Relaxed point defects in HfNBr (R-3m)

Each is one defect in a periodic cell, named by the atoms that it adds and removes. Nearby atoms may have rearranged, and its site needn't be the most stable one. Unless it was free, the lattice is the bulk crystal's, which may come from another functional.

C in place of one N atom (Br16CHf16N15, charge +1), loosely relaxed in r2SCAN+rVV10:
48
Lattice="1.8014 9.3604 0 9.0071 -3.1201 0 1.8014 -1.04 -9.7738" pbc="T T T"
Br 10.825 -1.915 -8.264
Br 7.181 -2.041 -8.162
Br 5.398 1.108 -8.15
Br 10.791 4.183 -8.186
Br 5.407 7.31 -8.179
Br 9.016 1.112 -8.123
Br 7.203 4.193 -8.11
Br 3.613 4.373 -7.981
Hf 1.801 -0.849 -6.477
Hf 5.409 -1.016 -6.214
Hf 8.998 -0.973 -6.203
Hf 3.625 2.148 -6.163
Hf 7.206 2.107 -6.167
Hf 8.994 5.214 -6.206
Hf 10.818 2.172 -6.059
Hf 5.402 5.287 -6.045
N 9.004 -3.077 -5.846
N 3.597 0.048 -5.831
N 7.186 0.022 -5.759
N 9.028 3.131 -5.716
N 1.801 3.174 -5.744
N 5.422 3.173 -5.714
N 7.192 6.243 -5.725
N 3.607 6.671 -5.441
C 3.602 7.861 -4.361
N 5.395 -1.061 -4.066
N 8.999 -1.079 -4.07
N 9.005 5.191 -4.055
N 3.602 2.041 -4.042
N 7.228 2.065 -4.02
N 1.832 5.165 -3.96
N 5.381 5.167 -3.946
Hf 9.002 -3.217 -3.732
Hf 3.601 -0.106 -3.716
Hf 7.212 -0.026 -3.61
Hf 1.786 3.058 -3.613
Hf 5.409 3.057 -3.575
Hf 9.013 3.099 -3.565
Hf 7.205 6.227 -3.567
Hf 3.603 6.072 -3.256
Br 1.79 0.823 -1.798
Br 7.216 -2.118 -1.668
Br 5.407 0.975 -1.657
Br 9.017 0.979 -1.631
Br 7.222 4.115 -1.619
Br 1.782 7.24 -1.557
Br 5.429 7.239 -1.553
Br 3.587 3.988 -1.496

C in place of one N atom (Br16CHf16N15, charge +3), loosely relaxed in r2SCAN+rVV10:
48
Lattice="1.8014 9.3604 0 9.0071 -3.1201 0 1.8014 -1.04 -9.7738" pbc="T T T"
Br 10.824 -1.926 -8.276
Br 10.809 4.164 -8.157
Br 7.193 -2.069 -8.148
Br 5.376 1.074 -8.135
Br 9.009 1.092 -8.127
Br 7.211 4.186 -8.114
Br 5.399 7.283 -8.138
Br 3.608 4.364 -7.965
Hf 1.795 -0.774 -6.534
Hf 5.406 -1.025 -6.2
Hf 8.966 -0.99 -6.209
Hf 3.627 2.139 -6.171
Hf 7.212 2.081 -6.179
Hf 9.01 5.203 -6.194
Hf 10.745 2.074 -6.116
Hf 5.491 5.186 -6.114
N 9.028 -3.087 -5.775
N 3.568 0.045 -5.766
N 7.179 0.012 -5.752
N 10.781 0.007 -5.74
N 5.441 3.14 -5.726
N 9.026 3.12 -5.717
N 7.211 6.235 -5.725
N 3.587 6.776 -5.358
C 3.617 7.776 -4.476
N 8.969 -1.059 -4.05
N 5.386 -1.038 -4.052
N 3.629 2.076 -4.033
N 7.237 2.069 -4.021
N 1.843 5.143 -4.01
N 5.379 5.157 -4.005
N 9.003 5.209 -4.042
Hf 8.931 -3.094 -3.66
Hf 3.659 0.019 -3.655
Hf 7.196 0 -3.592
Hf 1.776 3.06 -3.601
Hf 5.449 3.069 -3.564
Hf 9.012 3.107 -3.568
Hf 7.201 6.239 -3.571
Hf 3.611 5.95 -3.26
Br 1.799 0.846 -1.798
Br 7.203 -2.103 -1.655
Br 5.404 0.992 -1.645
Br 9.035 1.008 -1.637
Br 7.225 4.145 -1.625
Br 1.811 7.272 -1.642
Br 5.396 7.271 -1.622
Br 3.584 4.007 -1.485

C in place of one N atom (Br16CHf16N15, atomic moments summing to 0.7 μB), loosely relaxed in r2SCAN+rVV10:
48
Lattice="1.8014 9.3604 0 9.0071 -3.1201 0 1.8014 -1.04 -9.7738" pbc="T T T"
Br 7.213 -2.077 -8.151
Br 10.814 -2.077 -8.153
Br 5.402 1.043 -8.155
Br 9.017 1.049 -8.157
Br 7.213 4.168 -8.157
Br 10.816 4.171 -8.151
Br 3.608 4.173 -8.149
Br 5.404 7.292 -8.15
Hf 5.412 -1.035 -6.178
Hf 9.012 -1.034 -6.181
Hf 3.611 2.086 -6.178
Hf 7.213 2.085 -6.185
Hf 10.811 2.08 -6.178
Hf 5.411 5.204 -6.179
Hf 9.005 5.203 -6.179
Hf 3.607 8.325 -6.19
N 9.009 -3.119 -5.753
N 3.604 0.003 -5.753
N 7.211 0.008 -5.762
N 1.806 3.118 -5.761
N 5.413 3.122 -5.762
N 9.012 3.124 -5.76
N 3.604 6.247 -5.751
N 7.204 6.248 -5.76
N 5.428 -1.043 -4.039
N 9.004 -1.026 -4.039
N 3.615 2.098 -4.038
N 7.213 2.081 -4.039
N 10.794 2.059 -4.038
N 5.417 5.186 -4.038
N 8.984 5.193 -4.039
C 3.602 8.316 -3.96
Hf 8.95 -3.094 -3.596
Hf 3.657 0.029 -3.597
Hf 7.212 0.006 -3.61
Hf 1.8 3.109 -3.613
Hf 5.416 3.118 -3.611
Hf 9.007 3.117 -3.613
Hf 3.599 6.174 -3.593
Hf 7.198 6.241 -3.611
Br 7.196 -2.082 -1.62
Br 1.801 1.023 -1.632
Br 5.425 1.044 -1.624
Br 9.014 1.032 -1.634
Br 3.609 4.133 -1.622
Br 7.208 4.155 -1.632
Br 1.794 7.275 -1.63
Br 5.397 7.279 -1.629

C in place of one N atom (Br16CHf16N15, charge +2, atomic moments summing to 0.7 μB), loosely relaxed in r2SCAN+rVV10:
48
Lattice="1.8014 9.3604 0 9.0071 -3.1201 0 1.8014 -1.04 -9.7738" pbc="T T T"
Br 10.828 -1.906 -8.271
Br 7.187 -2.056 -8.154
Br 10.8 4.175 -8.172
Br 5.408 7.296 -8.163
Br 5.387 1.098 -8.14
Br 9.019 1.108 -8.119
Br 7.2 4.194 -8.105
Br 3.613 4.368 -7.967
Hf 1.803 -0.817 -6.517
Hf 5.408 -1.021 -6.21
Hf 8.985 -0.981 -6.21
Hf 3.626 2.147 -6.168
Hf 7.21 2.097 -6.172
Hf 9.002 5.21 -6.201
Hf 10.788 2.134 -6.079
Hf 5.437 5.248 -6.067
N 9.021 -3.085 -5.818
N 3.583 0.048 -5.807
N 7.184 0.018 -5.756
N 9.03 3.127 -5.711
N 1.788 3.157 -5.741
N 5.43 3.163 -5.716
N 7.199 6.238 -5.721
N 3.601 6.734 -5.389
C 3.604 7.811 -4.42
N 8.984 -1.078 -4.064
N 5.386 -1.048 -4.062
N 3.615 2.052 -4.039
N 7.232 2.066 -4.02
N 1.835 5.151 -3.977
N 5.379 5.161 -3.964
N 9.008 5.202 -4.05
Hf 8.977 -3.16 -3.705
Hf 3.622 -0.045 -3.696
Hf 7.202 -0.017 -3.603
Hf 1.779 3.053 -3.609
Hf 5.429 3.06 -3.566
Hf 9.01 3.104 -3.562
Hf 7.207 6.233 -3.567
Hf 3.602 6.001 -3.254
Br 1.794 0.834 -1.801
Br 7.213 -2.112 -1.665
Br 5.399 0.976 -1.657
Br 9.023 0.987 -1.637
Br 7.225 4.131 -1.622
Br 1.787 7.254 -1.599
Br 5.417 7.26 -1.594
Br 3.579 3.983 -1.493
